Relaxed structures from a DFT study of a vacancy of Sn in free-standing monolayer SnO

They can include metastable forms and reference structures, such as a clean host or a free molecule. Learned potentials proposed many of the starting structures, and made any amorphous part.

A slab (O50Sn49, charge -1, net moment 1 μB), relaxed in r2SCAN+rVV10:
99
Lattice="18.7767 0 0 0 18.7767 0 0 0 18" pbc="T T F"
Sn 16.791 1.898 7.711
Sn 1.929 1.757 7.795
Sn 5.81 1.833 7.84
Sn 9.386 1.955 7.818
Sn 12.986 2.025 7.792
Sn 1.929 5.411 7.825
Sn 16.988 5.467 7.831
Sn 5.611 5.709 7.797
Sn 13.107 5.776 7.808
Sn 9.286 5.855 7.815
Sn 13.292 9.315 7.825
Sn 9.317 9.438 7.796
Sn 5.417 9.482 7.826
Sn 9.432 12.945 7.767
Sn 13.241 12.962 7.772
Sn 5.782 16.803 7.836
Sn 9.495 16.788 7.777
Sn 13.056 16.883 7.753
Sn 16.744 17.017 7.764
Sn 17.084 9.312 7.863
Sn 1.786 9.399 7.855
Sn 5.538 13.17 7.851
Sn 16.896 13.246 7.859
Sn 1.78 13.389 7.949
Sn 1.834 17.027 8.235
O 18.761 2.081 8.487
O 12.962 0.061 8.812
O 16.54 0.089 8.78
O 11.306 9.383 8.821
O 13.098 14.869 8.816
O 18.653 16.804 8.758
O 9.461 18.744 8.842
O 5.776 3.814 8.873
O 9.312 3.944 8.891
O 15.039 5.661 8.883
O 11.149 5.878 8.945
O 1.851 7.391 8.865
O 7.322 9.501 8.885
O 17.028 11.288 8.935
O 1.764 11.436 8.928
O 11.358 12.887 8.891
O 7.493 13.03 8.881
O 9.503 14.788 8.885
O 14.735 2.032 8.993
O 2.104 3.53 9.031
O 12.968 3.978 8.965
O 0.118 5.36 9.033
O 3.788 5.578 9.006
O 7.438 5.838 9.029
O 17.1 7.348 8.971
O 5.469 7.621 8.969
O 15.257 9.283 9
O 13.308 11.092 9.046
O 5.426 11.338 9.045
O 15.047 13.063 9.026
O 16.695 15.116 9.019
O 7.717 16.737 9.004
O 3.867 16.86 8.975
O 14.78 16.9 9.008
O 5.868 18.623 8.976
O 2.1 0.057 9.124
O 4.125 1.809 9.108
O 7.616 1.88 9.113
O 11.158 2.021 9.08
O 16.792 3.686 9.091
O 13.214 7.563 9.122
O 9.267 7.721 9.083
O 3.549 9.451 9.093
O 9.363 11.174 9.103
O 3.663 13.301 9.076
O 18.706 13.372 9.127
O 5.728 14.983 9.084
O 11.265 16.787 9.058
O 0.076 9.359 9.193
O 1.866 15.227 9.32
Sn 11.253 0.012 10.115
Sn 14.886 0.089 10.06
Sn 0.021 3.439 10.078
Sn 7.525 3.871 10.146
Sn 11.158 3.951 10.139
Sn 11.343 11.139 10.139
Sn 11.327 14.835 10.082
Sn 7.655 14.876 10.132
Sn 14.873 15.039 10.137
Sn 3.916 3.681 10.17
Sn 14.909 3.815 10.153
Sn 0.103 7.311 10.179
Sn 15.169 7.43 10.161
Sn 3.647 7.473 10.15
Sn 11.235 7.644 10.166
Sn 7.362 7.679 10.166
Sn 15.168 11.196 10.17
Sn 7.413 11.264 10.151
Sn 3.587 11.359 10.202
Sn 18.773 11.352 10.208
Sn 18.555 15.255 10.214
Sn 7.683 18.688 10.151
Sn 3.964 18.773 10.201
Sn 3.844 15.089 10.289

A slab (O50Sn49, charge -1, net moment 1 μB), relaxed in rev-vdW-DF2:
99
Lattice="19.0771 0 0 0 19.0771 0 0 0 18" pbc="T T F"
Sn 17.063 1.922 7.718
Sn 1.971 1.8 7.768
Sn 5.927 1.871 7.825
Sn 9.528 1.993 7.82
Sn 13.165 2.065 7.795
Sn 1.962 5.491 7.835
Sn 17.268 5.528 7.839
Sn 5.695 5.822 7.797
Sn 13.319 5.867 7.811
Sn 9.428 5.976 7.814
Sn 13.53 9.455 7.834
Sn 5.483 9.644 7.834
Sn 9.475 9.594 7.801
Sn 9.597 13.13 7.772
Sn 13.469 13.168 7.782
Sn 5.894 17.048 7.83
Sn 9.645 17.037 7.786
Sn 13.246 17.156 7.761
Sn 17.002 17.31 7.769
Sn 17.363 9.449 7.871
Sn 1.796 9.545 7.87
Sn 5.623 13.365 7.85
Sn 17.157 13.476 7.868
Sn 1.791 13.596 7.937
Sn 1.871 17.297 8.169
O -0.001 2.126 8.461
O 18.96 17.086 8.737
O 13.135 0.07 8.814
O 16.798 0.099 8.814
O 11.511 9.531 8.82
O 13.305 15.105 8.826
O 9.602 19.036 8.835
O 5.883 3.89 8.857
O 9.447 4.033 8.882
O 15.286 5.728 8.889
O 11.321 5.992 8.943
O 1.871 7.501 8.879
O 7.432 9.664 8.873
O 17.301 11.475 8.926
O 1.765 11.623 8.935
O 11.559 13.073 8.902
O 7.617 13.212 8.875
O 9.663 14.994 8.896
O 14.946 2.067 8.989
O 2.157 3.575 9.045
O 13.154 4.049 8.979
O 3.852 5.671 9.024
O 7.548 5.965 9.037
O 17.382 7.44 8.974
O 5.538 7.764 8.988
O 15.524 9.417 9.028
O 16.954 15.391 9.034
O 7.848 16.977 9.027
O 3.95 17.117 8.963
O 14.991 17.187 9.023
O 5.983 18.911 8.953
O 2.165 0.05 9.085
O 4.224 1.838 9.099
O 7.743 1.919 9.132
O 11.308 2.065 9.104
O 17.061 3.716 9.117
O 0.126 5.423 9.054
O 13.444 7.674 9.14
O 9.417 7.868 9.108
O 3.579 9.611 9.117
O 9.528 11.34 9.133
O 13.552 11.262 9.058
O 5.495 11.521 9.072
O 15.297 13.287 9.058
O 3.7 13.513 9.068
O 18.992 13.607 9.14
O 5.825 15.194 9.094
O 11.432 17.045 9.085
O 0.064 9.501 9.227
O 1.892 15.488 9.305
Sn 11.411 0.014 10.131
Sn 15.099 0.102 10.079
Sn 0.035 3.471 10.093
Sn 7.78 15.085 10.148
Sn 11.511 15.058 10.102
Sn 3.998 3.731 10.179
Sn 15.14 3.864 10.17
Sn 7.643 3.952 10.152
Sn 11.317 4.033 10.152
Sn 0.1 7.41 10.203
Sn 15.425 7.527 10.18
Sn 3.694 7.595 10.175
Sn 7.473 7.825 10.183
Sn 11.424 7.772 10.181
Sn 11.546 11.304 10.158
Sn 7.532 11.436 10.166
Sn 15.428 11.375 10.192
Sn 19.058 11.538 10.226
Sn 3.621 11.551 10.221
Sn 15.107 15.299 10.162
Sn 18.866 15.53 10.2
Sn 7.805 18.982 10.159
Sn 4.038 19.063 10.171
Sn 3.894 15.33 10.282

A slab (O50Sn49, charge -2), relaxed in rev-vdW-DF2:
99
Lattice="19.0771 0 0 0 19.0771 0 0 0 18" pbc="T T F"
Sn 1.998 1.797 7.765
Sn 17.101 1.803 7.761
Sn 5.922 1.958 7.833
Sn 13.152 1.978 7.826
Sn 13.417 5.83 7.838
Sn 9.523 5.989 7.83
Sn 9.54 9.534 7.846
Sn 9.557 13.079 7.832
Sn 5.664 13.239 7.84
Sn 5.93 17.09 7.826
Sn 13.16 17.109 7.835
Sn 1.978 17.265 7.761
Sn 17.081 17.27 7.766
Sn 9.532 2.026 7.863
Sn 1.878 5.482 7.9
Sn 17.232 5.477 7.89
Sn 5.653 5.837 7.851
Sn 1.74 9.54 7.918
Sn 5.479 9.546 7.883
Sn 13.601 9.522 7.882
Sn 17.342 9.528 7.917
Sn 13.427 13.23 7.852
Sn 1.849 13.591 7.891
Sn 17.203 13.585 7.9
Sn 9.55 17.042 7.864
O 0.013 2.062 8.514
O 19.067 17.006 8.515
O 13.048 0.011 8.866
O 16.848 0.001 8.915
O 9.525 4.096 8.924
O 11.459 5.989 8.947
O 7.481 9.544 8.869
O 11.599 9.524 8.868
O 7.622 13.079 8.949
O 9.557 14.972 8.926
O 2.231 19.066 8.916
O 6.034 19.057 8.865
O 9.541 19.072 8.879
O 4.163 1.911 9.038
O 14.927 1.937 9.01
O 5.864 3.967 8.963
O 13.207 3.978 8.97
O 15.314 5.671 9.018
O 7.596 5.994 8.97
O 1.774 7.487 8.951
O 17.324 7.472 8.95
O 1.758 11.596 8.951
O 17.308 11.58 8.951
O 11.485 13.073 8.972
O 3.767 13.399 9.02
O 5.874 15.091 8.972
O 13.217 15.1 8.965
O 4.154 17.132 9.009
O 14.917 17.156 9.042
O 2.081 3.602 9.111
O 17.027 3.606 9.113
O 0.018 5.406 9.126
O 3.778 5.682 9.056
O 5.521 7.718 9.11
O 13.553 7.691 9.111
O 15.543 9.517 9.128
O 3.538 9.551 9.13
O 13.56 11.349 9.111
O 5.527 11.378 9.113
O 15.302 13.385 9.056
O 19.063 13.662 9.127
O 2.053 15.463 9.114
O 16.999 15.465 9.113
O 7.765 2.044 9.162
O 11.301 2.06 9.155
O 9.531 7.823 9.179
O 9.549 11.245 9.181
O 7.781 17.008 9.156
O 11.317 17.023 9.164
O 0.002 9.534 9.281
Sn 15.103 0.013 10.116
Sn 0.012 3.413 10.131
Sn 19.068 15.654 10.132
Sn 3.977 19.055 10.115
Sn 11.346 0.004 10.184
Sn 3.948 3.733 10.213
Sn 15.145 3.745 10.198
Sn 7.679 4.021 10.176
Sn 11.384 4.03 10.171
Sn 0.009 7.433 10.239
Sn 15.459 7.549 10.22
Sn 3.627 7.576 10.23
Sn 7.528 7.77 10.208
Sn 11.541 7.753 10.202
Sn 7.539 11.315 10.203
Sn 11.552 11.296 10.209
Sn 3.622 11.519 10.221
Sn 15.454 11.49 10.23
Sn 19.073 11.635 10.239
Sn 7.697 15.038 10.172
Sn 11.403 15.046 10.178
Sn 3.936 15.325 10.199
Sn 15.133 15.332 10.215
Sn 7.736 19.064 10.184
